Relaxed structures from a DFT study of a Ga dangling bond (backed by three N) near the interface of Si3N4 on the polar faces of GaN

They can include metastable forms and reference structures, such as a clean host or a free molecule. Learned potentials proposed many of the starting structures, and made any amorphous part.

A reaction's end (FGa75H22N146Si50), relaxed in r2SCAN:
294
Lattice="11.4786 0 0 -0.4415 11.4701 0 -0.2932 -0.2245 23.9293" pbc="T T T"
H 7.239 10.311 0.024
N 10.16 1.232 0.448
N 0.033 6.63 0.545
N 9.183 4.404 0.689
N 1.686 0.434 0.84
N 6.993 1.968 0.798
N 3.838 2.715 0.842
N 0.762 3.567 0.839
N 6.131 4.984 0.764
N 2.167 8.86 0.829
N 10.539 9.637 0.782
N 4.303 11.093 0.786
N 3.057 5.78 0.862
N 8.304 7.358 0.926
N 5.264 8.082 0.89
N 7.417 10.407 1.012
Ga 8.738 2.501 1.252
Ga 10.135 7.842 1.346
Ga 9.232 10.974 1.316
Ga 6.529 0.277 1.449
Ga 0.404 1.68 1.36
Ga 5.692 3.175 1.407
Ga 10.951 4.877 1.419
Ga 4.752 6.266 1.409
Ga 1.784 7.033 1.363
Ga 0.841 10.185 1.384
Ga 3.372 0.903 1.456
Ga 2.583 4.09 1.463
Ga 7.845 5.564 1.457
Ga 3.917 9.34 1.492
Ga 6.998 8.617 1.556
N 0.356 1.745 3.336
N 8.798 2.509 3.267
N 10.967 4.838 3.338
N 1.692 7.096 3.348
N 10.106 7.852 3.309
N 9.22 10.942 3.295
N 6.533 0.201 3.401
N 3.473 0.952 3.405
N 5.654 3.267 3.367
N 2.57 4.009 3.406
N 7.875 5.556 3.377
N 4.814 6.325 3.379
N 3.909 9.369 3.411
N 0.814 10.128 3.359
N 7.002 8.617 3.46
Ga 1.681 0.454 3.987
Ga 10.091 1.241 3.989
Ga 7.014 2.002 3.953
Ga 3.9 2.74 4.023
Ga 0.801 3.515 3.992
Ga 9.21 4.273 3.979
Ga 6.102 5.039 4.014
Ga 3.024 5.815 3.978
Ga -0.052 6.608 4.015
Ga 8.351 7.341 4.014
Ga 2.121 8.867 4.019
Ga 10.53 9.651 3.974
Ga 7.457 10.431 4.004
Ga 5.229 8.09 4.056
Ga 4.343 11.162 4.055
N 7.011 1.995 5.922
N 0.805 3.517 5.946
N 9.215 4.283 5.929
N 3.022 5.819 5.942
N 10.528 9.653 5.934
N 1.686 0.462 5.96
N 10.093 1.228 5.952
N 3.902 2.751 5.974
N 6.115 5.046 5.954
N -0.066 6.591 5.962
N 8.342 7.353 5.955
N 5.226 8.106 5.989
N 2.129 8.883 5.966
N 7.455 10.419 5.955
N 4.343 11.167 5.999
Ga 6.564 0.217 6.589
Ga 3.445 0.973 6.617
Ga 0.378 1.739 6.617
Ga 8.766 2.5 6.58
Ga 5.679 3.255 6.573
Ga 2.572 4.037 6.583
Ga 10.979 4.796 6.588
Ga 7.885 5.562 6.559
Ga 4.784 6.311 6.598
Ga 1.711 7.096 6.595
Ga 10.101 7.885 6.601
Ga 7.002 8.633 6.579
Ga 3.892 9.377 6.612
Ga 0.807 10.154 6.618
Ga 9.215 10.917 6.608
N 6.557 0.207 8.548
N 8.764 2.506 8.531
N 5.68 3.255 8.518
N 2.569 4.04 8.536
N 10.993 4.798 8.539
N 7.883 5.576 8.496
N 4.79 6.303 8.545
N 1.716 7.103 8.538
N 10.105 7.911 8.55
N 6.992 8.637 8.524
N 3.444 0.979 8.578
N 0.386 1.737 8.59
N 3.887 9.367 8.552
N 0.812 10.149 8.589
N 9.214 10.915 8.569
Ga 9.205 4.309 9.125
Ga 6.132 5.032 9.149
Ga -0.055 6.609 9.137
Ga 8.331 7.363 9.123
Ga 10.085 1.234 9.193
Ga 6.997 1.993 9.173
Ga 3.906 2.788 9.16
Ga 0.835 3.523 9.235
Ga 3.014 5.814 9.193
Ga 5.229 8.098 9.152
Ga 2.132 8.87 9.24
Ga 7.444 10.406 9.192
Ga 4.334 11.149 9.158
Ga 1.691 0.442 9.267
Ga 10.541 9.683 9.287
N 9.197 4.343 11.048
N 8.335 7.383 11.038
N 10.065 1.244 11.133
N 6.998 1.982 11.137
N 3.913 2.823 11.104
N 6.145 5.003 11.099
N 3.011 5.813 11.135
N -0.063 6.637 11.055
N 5.23 8.072 11.09
N 4.296 11.12 11.093
N 0.836 3.532 11.234
N 2.138 8.839 11.203
N 7.426 10.404 11.164
N 1.703 0.416 11.258
N 10.541 9.74 11.314
Ga 10.959 4.868 11.648
Ga 6.486 0.184 11.716
Ga 3.482 1.025 11.664
Ga 8.778 2.567 11.694
Ga 7.873 5.627 11.718
Ga 4.798 6.265 11.706
Ga 10.083 7.894 11.735
Ga 6.99 8.595 11.712
Ga 0.351 1.716 11.849
Ga 5.681 3.237 11.76
Ga 1.675 7.039 11.82
Ga 3.914 9.313 11.792
Ga 2.61 4.074 11.919
Ga 9.128 11.002 11.873
Ga 0.897 10.071 12.052
H 3.74 1.556 13.266
H 0.22 1.519 13.387
N 6.186 0.117 13.558
H 3.69 0.509 13.581
N 8.955 2.929 13.551
N 10.777 5.169 13.579
N 8.07 5.75 13.639
N 5.034 6.074 13.597
N 9.987 7.784 13.627
N 6.971 8.263 13.598
F 3.111 10.963 13.629
N 1.42 6.961 13.741
N 2.986 4.239 13.793
N 4.013 8.604 13.766
N 9.062 -0.018 13.943
N 5.64 3.15 13.892
H -0.021 4.509 13.987
N 1.253 9.537 14.018
H 6.607 3.452 14.071
Si 9.148 4.551 14.082
Si 8.391 7.397 14.152
Si 5.48 7.585 14.202
H 4.183 9.527 14.184
Si -0.224 6.798 14.259
Si 4.58 4.634 14.363
H 0.469 2.643 14.456
Si 2.316 8.224 14.501
H 9.355 10.954 14.503
Si 7.001 11.177 14.637
Si 5.743 1.402 14.655
Si 8.897 1.702 14.725
N 0.576 3.388 15.149
Si 2.194 3.9 15.262
Si 0.835 10.507 15.28
N 7.348 1.373 15.369
N 1.558 0.723 15.495
N 9.22 4.308 15.75
N 10.631 10.648 15.731
N 4.724 0.507 15.928
N 10.149 1.832 15.917
N 3.372 2.724 15.853
N 5.687 7.635 15.912
N 8.465 7.838 15.86
N 6.596 10.161 15.923
N -0.386 6.773 16.015
N 4.713 4.819 16.095
Si 10.642 3.456 16.176
N 2.784 8.004 16.191
Si -0.064 0.794 16.306
Si 3.046 1.153 16.277
H 9.048 5.094 16.363
N 1.961 5.242 16.399
Si 7.036 8.572 16.443
Si 9.804 7.568 16.901
Si 4.367 7.916 16.904
N 1.253 9.981 16.926
Si 5.284 10.86 16.922
Si 4.542 3.328 16.992
H 6.461 2.089 17.112
Si 3.452 5.382 17.209
Si 0.51 5.745 17.156
Si -0.389 10.191 17.34
N 4.232 9.575 17.508
N 11.088 4.2 17.62
Si 2.496 9.142 17.613
N 5.715 2.379 17.75
H 6.814 6.03 17.842
N 2.601 1.333 17.923
N -0.124 0.315 18.038
N 10.28 8.899 17.959
N 9.4 6.416 18.094
N 4.071 6.684 18.11
N 6.857 0.108 18.184
N 3.494 3.988 18.204
N 7.08 8.758 18.157
H 2.069 0.586 18.343
N 0.61 6.74 18.594
H 8.744 2.127 18.665
Si 7.929 5.975 18.8
Si 2.674 2.712 18.937
Si 7.375 10.348 18.889
N 9.646 2.195 19.131
Si 10.066 3.875 19.055
Si 5.916 1.263 19.165
N 8.358 4.411 19.343
Si 10.366 0.677 19.437
Si 10.571 6.498 19.377
N 2.117 8.833 19.354
N 8.982 10.662 19.516
Si 6.503 8.112 19.724
Si 10.106 9.279 19.664
Si 4.281 6.262 19.832
N 4.979 -0.083 19.96
N 1.303 3.01 19.969
Si 1.609 7.253 19.953
N 3.821 2.282 20.119
N 10.934 4.964 20.08
N 5.432 4.886 20.173
N 2.569 5.844 20.279
N 7.5 6.848 20.252
N 9.904 7.751 20.331
N 4.897 7.911 20.281
N 6.644 9.74 20.326
N 6.406 2.456 20.39
Si 7.119 4.022 20.445
N 2.144 0.305 20.515
Si 1.13 4.638 20.617
N -0.027 9.874 20.612
Si 1.72 10.049 20.596
Si 3.778 0.725 20.803
Si 4.899 3.353 20.762
Si 4.783 9.722 20.814
N 10.991 0.925 21.149
Si 1.133 1.585 21.061
H -0.385 10.692 21.123
Si 8.695 7.356 21.478
H 0.171 8.222 21.531
N 0.71 7.357 21.572
N 3.14 9.866 21.691
Si 7.264 10.082 21.924
N 8.366 0.274 22.154
N 7.364 4.295 22.181
N 0.776 4.819 22.326
N 8.209 8.733 22.327
N 4.515 3.63 22.417
N 9.549 6.014 22.369
N 5.533 10.137 22.414
H 7.564 0.814 22.499
N 4.08 0.932 22.479
Si 9.804 1.251 22.508
N 1.677 2.292 22.543
N 10.12 3.026 22.525
H 5.493 6.116 22.562
Si -0.16 6.228 22.653
Si 8.97 4.388 22.842
Si 5.785 4.719 22.943
Si 0.381 3.344 23.047
Si 4.054 10.821 22.966
Si 3.428 2.399 23.051
H 1.934 8.634 23.737
H 10.174 9.396 23.689
H 7.957 7.292 23.844
H 5.009 7.916 23.8

A reaction's end (FGa75H22N146Si50), relaxed in r2SCAN:
294
Lattice="11.4786 0 0 -0.4415 11.4701 0 -0.2932 -0.2245 23.9293" pbc="T T T"
H 7.225 10.3 0.021
N 10.161 1.232 0.445
N 0.032 6.628 0.548
N 9.184 4.405 0.691
N 1.685 0.431 0.837
N 6.993 1.965 0.796
N 3.839 2.713 0.845
N 0.762 3.566 0.842
N 6.133 4.981 0.771
N 2.167 8.853 0.825
N 10.537 9.632 0.775
N 4.303 11.091 0.786
N 3.058 5.773 0.86
N 8.303 7.351 0.925
N 5.263 8.075 0.889
N 7.414 10.402 1.007
Ga 8.737 2.499 1.25
Ga 10.133 7.837 1.345
Ga 9.23 10.969 1.305
Ga 6.529 0.273 1.447
Ga 0.403 1.677 1.357
Ga 5.692 3.171 1.408
Ga 10.95 4.874 1.422
Ga 4.751 6.259 1.414
Ga 1.784 7.025 1.362
Ga 0.84 10.18 1.376
Ga 3.371 0.9 1.453
Ga 2.583 4.085 1.466
Ga 7.846 5.559 1.464
Ga 3.917 9.335 1.486
Ga 6.998 8.611 1.552
N 0.354 1.737 3.334
N 8.795 2.502 3.265
N 10.965 4.828 3.341
N 1.691 7.08 3.346
N 10.103 7.839 3.306
N 9.218 10.932 3.284
N 6.533 0.193 3.399
N 3.472 0.942 3.403
N 5.652 3.256 3.367
N 2.57 3.998 3.407
N 7.873 5.544 3.383
N 4.812 6.31 3.383
N 3.909 9.357 3.405
N 0.812 10.116 3.351
N 7.002 8.605 3.455
Ga 1.679 0.443 3.978
Ga 10.087 1.23 3.979
Ga 7.011 1.994 3.953
Ga 3.9 2.729 4.023
Ga 0.802 3.506 3.992
Ga 9.21 4.263 3.981
Ga 6.1 5.024 4.02
Ga 3.023 5.801 3.984
Ga -0.053 6.598 4.014
Ga 8.35 7.329 4.015
Ga 5.23 8.075 4.05
Ga 2.12 8.852 4.006
Ga 10.526 9.64 3.962
Ga 7.457 10.419 3.995
Ga 4.343 11.15 4.048
N 10.083 1.214 5.941
N 7.005 1.986 5.921
N 0.809 3.508 5.946
N 9.213 4.269 5.932
N 3.02 5.794 5.949
N 10.519 9.635 5.92
N 7.456 10.401 5.944
N 1.682 0.446 5.952
N 3.9 2.734 5.974
N 6.112 5.023 5.962
N -0.068 6.576 5.961
N 8.339 7.335 5.956
N 5.228 8.081 5.982
N 2.127 8.858 5.95
N 4.343 11.148 5.992
Ga 6.569 0.203 6.573
Ga 3.443 0.955 6.606
Ga 0.368 1.728 6.597
Ga 8.761 2.486 6.579
Ga 5.67 3.235 6.59
Ga 2.576 4.012 6.599
Ga 10.978 4.782 6.589
Ga 7.88 5.544 6.564
Ga 4.783 6.29 6.601
Ga 1.71 7.075 6.593
Ga 10.098 7.868 6.598
Ga 7.001 8.617 6.574
Ga 3.889 9.351 6.589
Ga 0.802 10.128 6.591
Ga 9.214 10.901 6.601
N 6.57 0.193 8.525
N 8.755 2.493 8.53
N 5.661 3.227 8.546
N 10.992 4.781 8.541
N 7.873 5.554 8.502
N 4.786 6.276 8.548
N 1.718 7.073 8.537
N 10.101 7.889 8.547
N 6.991 8.62 8.519
N 3.884 9.327 8.521
N 3.442 0.946 8.569
N 0.367 1.731 8.559
N 2.581 4 8.564
N 0.803 10.109 8.551
N 9.215 10.899 8.562
Ga 9.203 4.293 9.127
Ga -0.056 6.592 9.138
Ga 8.327 7.344 9.121
Ga 5.228 8.071 9.143
Ga 4.353 11.106 9.096
Ga 1.656 0.414 9.192
Ga 10.077 1.219 9.186
Ga 6.995 1.973 9.181
Ga 3.9 2.733 9.215
Ga 0.83 3.502 9.236
Ga 6.124 5.007 9.164
Ga 3.013 5.785 9.203
Ga 2.13 8.849 9.22
Ga 7.445 10.39 9.185
Ga 10.539 9.663 9.281
N 8.335 7.366 11.036
N 4.346 11.048 11.008
N 1.631 0.381 11.134
N 10.056 1.236 11.127
N 7 1.964 11.146
N 9.197 4.335 11.051
N 6.13 4.973 11.118
N 3.01 5.771 11.149
N -0.058 6.625 11.056
N 5.236 8.04 11.08
N 3.902 2.69 11.219
N 0.833 3.514 11.237
N 2.142 8.825 11.184
N 7.428 10.392 11.157
N 10.54 9.723 11.31
Ga 3.437 0.834 11.55
Ga 10.962 4.858 11.649
Ga 6.481 0.165 11.711
Ga 8.779 2.558 11.7
Ga 7.866 5.614 11.72
Ga 4.793 6.251 11.715
Ga 10.085 7.883 11.732
Ga 6.992 8.584 11.701
Ga 0.351 1.688 11.822
Ga 5.688 3.207 11.806
Ga 1.68 7.029 11.819
Ga 3.924 9.291 11.757
Ga 2.608 4.027 11.943
Ga 9.127 10.991 11.866
Ga 0.912 10.082 12.031
F 3.313 0.002 13.186
H 0.277 1.48 13.364
N 6.128 0.115 13.553
N 8.968 2.943 13.551
N 10.791 5.187 13.58
N 8.073 5.765 13.639
N 4.994 6.142 13.615
N 9.995 7.799 13.627
N 6.981 8.289 13.593
N 1.426 7.026 13.743
H 3.991 1.316 13.81
N 3.014 4.217 13.817
N 4.024 8.707 13.752
N 9.035 -0.003 13.94
N 5.7 3.233 13.913
H -0.013 4.524 13.995
N 1.369 9.646 14.01
H 3.979 2.046 14.05
H 6.659 3.54 14.107
Si 9.158 4.568 14.08
H 4.18 9.652 14.138
Si 8.395 7.415 14.152
Si 5.479 7.652 14.2
Si -0.214 6.819 14.262
Si 4.603 4.683 14.382
H 0.482 2.654 14.464
Si 2.342 8.286 14.497
H 9.324 10.962 14.496
Si 5.679 1.423 14.639
Si 6.964 11.203 14.628
Si 8.876 1.715 14.724
N 0.578 3.406 15.15
N 7.313 1.391 15.342
Si 2.199 3.912 15.29
Si 0.868 10.563 15.278
N 1.551 0.776 15.525
N 9.222 4.327 15.748
N 10.653 10.661 15.717
N 10.136 1.845 15.917
N 3.364 2.749 15.916
N 5.69 7.665 15.91
N 8.468 7.86 15.858
N 6.588 10.184 15.924
N 4.704 0.5 15.952
N -0.383 6.789 16.017
N 4.718 4.845 16.115
Si 10.638 3.468 16.175
N 2.799 8.03 16.185
Si -0.075 0.809 16.309
Si 3.04 1.168 16.32
H 9.054 5.114 16.36
N 1.963 5.262 16.408
Si 7.04 8.599 16.443
Si 9.807 7.586 16.9
Si 4.374 7.935 16.91
N 1.275 10.014 16.925
Si 5.28 10.875 16.934
Si 4.551 3.358 17.022
H 6.451 2.094 17.105
Si 3.451 5.405 17.224
Si 0.508 5.76 17.16
Si -0.373 10.203 17.329
N 4.243 9.585 17.532
N 11.087 4.213 17.62
Si 2.506 9.162 17.618
N 5.72 2.39 17.758
H 6.815 6.045 17.841
N -0.13 0.324 18.035
N 2.595 1.349 17.959
N 10.293 8.914 17.955
N 9.402 6.433 18.091
N 4.072 6.708 18.118
N 6.866 0.124 18.189
N 3.501 4.019 18.232
N 7.088 8.774 18.157
H 2.054 0.61 18.381
N 0.611 6.752 18.598
H 8.75 2.138 18.659
Si 7.931 5.99 18.799
Si 7.38 10.362 18.893
Si 2.675 2.738 18.956
N 9.647 2.207 19.133
Si 10.068 3.887 19.058
Si 5.929 1.276 19.172
N 8.359 4.425 19.343
Si 10.367 0.688 19.437
Si 10.57 6.512 19.377
N 2.115 8.847 19.356
N 8.986 10.672 19.52
Si 6.506 8.127 19.724
Si 10.112 9.293 19.66
Si 4.282 6.278 19.84
N 4.984 -0.063 19.964
N 1.297 3.027 19.977
Si 1.609 7.269 19.957
N 3.813 2.305 20.142
N 10.932 4.979 20.082
N 5.435 4.902 20.183
N 2.569 5.862 20.288
N 7.503 6.862 20.25
N 9.905 7.766 20.329
N 4.902 7.925 20.287
N 6.646 9.753 20.326
N 6.407 2.472 20.394
Si 7.12 4.039 20.447
N 2.147 0.317 20.526
Si 1.127 4.654 20.623
N -0.024 9.886 20.614
Si 1.722 10.062 20.599
Si 3.781 0.741 20.807
Si 4.902 3.368 20.772
Si 4.787 9.735 20.815
Si 1.134 1.596 21.066
H -0.383 10.702 21.127
N 10.993 0.935 21.15
Si 8.697 7.37 21.478
H 0.167 8.233 21.536
N 0.708 7.369 21.577
N 3.144 9.875 21.69
Si 7.267 10.095 21.925
N 8.366 0.286 22.151
N 7.367 4.307 22.185
N 0.775 4.83 22.331
N 8.211 8.746 22.328
N 4.52 3.64 22.428
N 9.549 6.026 22.371
N 5.537 10.148 22.415
H 7.564 0.826 22.5
N 4.084 0.94 22.484
Si 9.805 1.26 22.506
N 1.679 2.302 22.548
N 10.123 3.035 22.526
H 5.499 6.125 22.576
Si -0.162 6.237 22.657
Si 8.972 4.397 22.845
Si 0.382 3.352 23.049
Si 5.79 4.726 22.951
Si 4.056 10.828 22.967
Si 3.431 2.407 23.054
H 1.933 8.623 23.732
H 10.169 9.387 23.683
H 7.956 7.275 23.843
H 5.007 7.901 23.798

A reaction's end (FGa75H22N146Si50), relaxed in r2SCAN:
294
Lattice="11.4786 0 0 -0.4415 11.4701 0 -0.2932 -0.2245 23.9293" pbc="T T T"
H 7.236 10.312 0.023
N 10.157 1.233 0.448
N 0.029 6.63 0.545
N 9.179 4.405 0.689
N 1.683 0.435 0.84
N 6.989 1.969 0.798
N 3.834 2.716 0.841
N 0.758 3.568 0.839
N 6.127 4.984 0.763
N 2.164 8.861 0.829
N 10.535 9.638 0.781
N 4.3 11.094 0.786
N 3.053 5.78 0.861
N 8.3 7.359 0.925
N 5.261 8.083 0.89
N 7.413 10.408 1.012
Ga 8.734 2.502 1.252
Ga 10.131 7.843 1.346
Ga 9.229 10.975 1.316
Ga 6.525 0.278 1.449
Ga 0.4 1.681 1.36
Ga 5.688 3.176 1.407
Ga 10.947 4.878 1.418
Ga 4.748 6.267 1.409
Ga 1.78 7.033 1.362
Ga 0.838 10.186 1.384
Ga 3.368 0.904 1.456
Ga 2.579 4.09 1.463
Ga 7.842 5.565 1.456
Ga 3.913 9.341 1.492
Ga 6.994 8.618 1.555
N 0.353 1.746 3.336
N 8.794 2.51 3.267
N 10.964 4.84 3.338
N 1.688 7.097 3.347
N 10.102 7.853 3.308
N 9.217 10.943 3.295
N 6.529 0.202 3.401
N 3.47 0.953 3.405
N 5.651 3.268 3.366
N 2.566 4.01 3.405
N 7.872 5.557 3.376
N 4.811 6.326 3.379
N 3.905 9.37 3.41
N 0.811 10.129 3.359
N 6.998 8.618 3.459
Ga 1.677 0.455 3.987
Ga 10.088 1.242 3.988
Ga 7.011 2.003 3.953
Ga 3.897 2.741 4.023
Ga 0.798 3.516 3.992
Ga 9.207 4.274 3.978
Ga 6.098 5.04 4.013
Ga 3.021 5.816 3.978
Ga -0.055 6.609 4.014
Ga 8.348 7.342 4.014
Ga 2.117 8.868 4.019
Ga 10.527 9.652 3.974
Ga 7.453 10.432 4.003
Ga 5.226 8.091 4.055
Ga 4.34 11.163 4.055
N 7.008 1.996 5.921
N 0.802 3.518 5.946
N 9.212 4.284 5.929
N 3.019 5.82 5.942
N 10.525 9.654 5.933
N 1.683 0.464 5.96
N 10.09 1.23 5.951
N 3.898 2.753 5.974
N 6.112 5.047 5.953
N -0.069 6.592 5.961
N 8.339 7.355 5.955
N 5.223 8.107 5.989
N 2.126 8.884 5.966
N 7.453 10.42 5.954
N 4.34 11.168 5.999
Ga 6.561 0.218 6.588
Ga 3.442 0.974 6.617
Ga 0.375 1.74 6.617
Ga 8.762 2.502 6.579
Ga 5.676 3.257 6.573
Ga 2.569 4.038 6.583
Ga 10.976 4.798 6.587
Ga 7.882 5.563 6.559
Ga 4.781 6.312 6.597
Ga 1.708 7.097 6.595
Ga 10.098 7.886 6.6
Ga 6.999 8.634 6.578
Ga 3.889 9.378 6.611
Ga 0.804 10.156 6.619
Ga 9.213 10.918 6.608
N 6.555 0.208 8.546
N 8.761 2.507 8.53
N 5.677 3.256 8.519
N 2.567 4.041 8.536
N 10.99 4.8 8.539
N 7.88 5.577 8.495
N 4.787 6.305 8.544
N 1.713 7.105 8.538
N 10.103 7.912 8.55
N 6.989 8.639 8.523
N 3.442 0.981 8.578
N 0.384 1.738 8.59
N 3.884 9.368 8.551
N 0.81 10.151 8.59
N 9.212 10.917 8.568
Ga 9.202 4.31 9.124
Ga 6.129 5.034 9.149
Ga -0.058 6.61 9.137
Ga 8.328 7.364 9.123
Ga 10.082 1.235 9.192
Ga 6.994 1.994 9.173
Ga 3.903 2.788 9.162
Ga 0.832 3.525 9.235
Ga 3.011 5.815 9.192
Ga 5.226 8.099 9.152
Ga 2.129 8.872 9.24
Ga 7.442 10.407 9.191
Ga 4.332 11.15 9.154
Ga 1.689 0.444 9.268
Ga 10.538 9.685 9.287
N 9.194 4.345 11.048
N 8.333 7.384 11.037
N 10.063 1.246 11.133
N 6.995 1.983 11.137
N 3.91 2.823 11.107
N 6.142 5.004 11.099
N 3.008 5.814 11.134
N -0.066 6.639 11.055
N 5.228 8.074 11.089
N 4.296 11.12 11.088
N 0.832 3.533 11.234
N 2.135 8.841 11.204
N 7.425 10.405 11.162
N 1.703 0.42 11.262
N 10.539 9.742 11.315
Ga 10.956 4.87 11.648
Ga 6.486 0.184 11.714
Ga 3.485 1.024 11.662
Ga 8.775 2.568 11.694
Ga 7.87 5.629 11.717
Ga 4.795 6.267 11.706
Ga 10.081 7.896 11.735
Ga 6.987 8.596 11.712
Ga 0.348 1.718 11.849
Ga 5.68 3.239 11.762
Ga 1.672 7.041 11.82
Ga 3.911 9.315 11.791
Ga 2.606 4.075 11.919
Ga 9.125 11.003 11.873
Ga 0.894 10.073 12.054
H 3.802 1.55 13.277
H 0.215 1.521 13.387
N 6.179 0.109 13.555
H 3.72 0.502 13.578
N 8.951 2.931 13.55
N 10.773 5.17 13.579
N 8.066 5.751 13.638
N 5.028 6.077 13.597
N 9.984 7.785 13.626
N 6.967 8.265 13.598
F 3.089 10.963 13.596
N 1.416 6.962 13.74
N 2.981 4.239 13.792
N 4.009 8.608 13.766
N 9.056 -0.016 13.942
N 5.638 3.156 13.889
H -0.025 4.51 13.987
N 1.248 9.537 14.021
H 6.604 3.458 14.075
Si 9.144 4.553 14.082
Si 8.387 7.398 14.152
Si 5.476 7.588 14.202
H 4.178 9.531 14.184
Si -0.228 6.8 14.259
Si 4.575 4.636 14.362
H 0.463 2.644 14.455
Si 2.311 8.225 14.502
H 9.349 10.956 14.503
Si 5.728 1.401 14.642
Si 6.994 11.178 14.635
Si 8.888 1.704 14.724
N 0.57 3.388 15.149
Si 2.189 3.9 15.262
Si 0.828 10.507 15.281
N 7.336 1.374 15.361
N 1.55 0.724 15.494
N 9.215 4.31 15.749
N 10.624 10.648 15.732
N 4.713 0.502 15.921
N 10.141 1.832 15.917
N 3.366 2.723 15.852
N 5.682 7.636 15.912
N 8.46 7.839 15.86
N 6.59 10.161 15.922
N -0.39 6.774 16.015
N 4.709 4.819 16.094
Si 10.635 3.457 16.175
N 2.779 8.004 16.191
Si -0.072 0.795 16.305
Si 3.038 1.153 16.275
H 9.044 5.096 16.362
N 1.956 5.243 16.398
Si 7.031 8.573 16.443
Si 9.8 7.569 16.901
Si 4.362 7.916 16.904
N 1.248 9.982 16.927
Si 5.277 10.86 16.919
Si 4.537 3.328 16.991
H 6.452 2.084 17.107
Si 3.448 5.382 17.209
Si 0.506 5.745 17.155
Si -0.394 10.192 17.34
N 4.227 9.576 17.508
N 11.083 4.201 17.619
Si 2.491 9.143 17.613
N 5.708 2.375 17.746
H 6.809 6.031 17.841
N 2.595 1.333 17.922
N -0.13 0.317 18.037
N 10.275 8.899 17.96
N 9.396 6.417 18.093
N 4.067 6.684 18.11
N 6.851 0.108 18.182
N 3.49 3.988 18.203
N 7.075 8.758 18.156
H 2.063 0.586 18.343
N 0.605 6.74 18.593
H 8.739 2.128 18.665
Si 7.924 5.976 18.8
Si 2.669 2.713 18.936
Si 7.369 10.349 18.888
N 9.641 2.196 19.131
Si 10.062 3.875 19.055
Si 5.911 1.263 19.163
N 8.353 4.412 19.342
Si 10.361 0.678 19.437
Si 10.566 6.499 19.376
N 2.112 8.834 19.354
N 8.976 10.663 19.516
Si 6.499 8.113 19.723
Si 10.101 9.28 19.664
Si 4.276 6.262 19.831
N 4.974 -0.082 19.96
N 1.298 3.011 19.969
Si 1.605 7.254 19.952
N 3.815 2.283 20.119
N 10.929 4.965 20.08
N 5.427 4.886 20.172
N 2.564 5.844 20.279
N 7.496 6.849 20.251
N 9.899 7.752 20.331
N 4.892 7.911 20.281
N 6.639 9.74 20.325
N 6.401 2.456 20.387
Si 7.114 4.022 20.443
N 2.14 0.305 20.515
Si 1.125 4.639 20.616
N -0.032 9.875 20.612
Si 1.715 10.049 20.596
Si 3.773 0.726 20.802
Si 4.894 3.353 20.76
Si 4.779 9.722 20.814
N 10.987 0.925 21.149
Si 1.128 1.585 21.061
H -0.389 10.693 21.122
Si 8.69 7.357 21.478
H 0.166 8.223 21.531
N 0.706 7.357 21.571
N 3.136 9.866 21.69
Si 7.259 10.083 21.924
N 8.362 0.275 22.154
N 7.36 4.295 22.18
N 0.772 4.82 22.325
N 8.204 8.734 22.327
N 4.511 3.631 22.416
N 9.544 6.015 22.369
N 5.529 10.137 22.413
H 7.559 0.815 22.499
N 4.076 0.933 22.478
Si 9.8 1.252 22.508
N 1.672 2.292 22.543
N 10.116 3.027 22.525
H 5.489 6.117 22.562
Si -0.165 6.229 22.652
Si 8.965 4.388 22.842
Si 5.781 4.72 22.942
Si 3.424 2.4 23.05
Si 0.377 3.345 23.046
Si 4.05 10.822 22.966
H 1.93 8.635 23.736
H 10.171 9.397 23.689
H 7.954 7.293 23.844
H 5.005 7.917 23.8
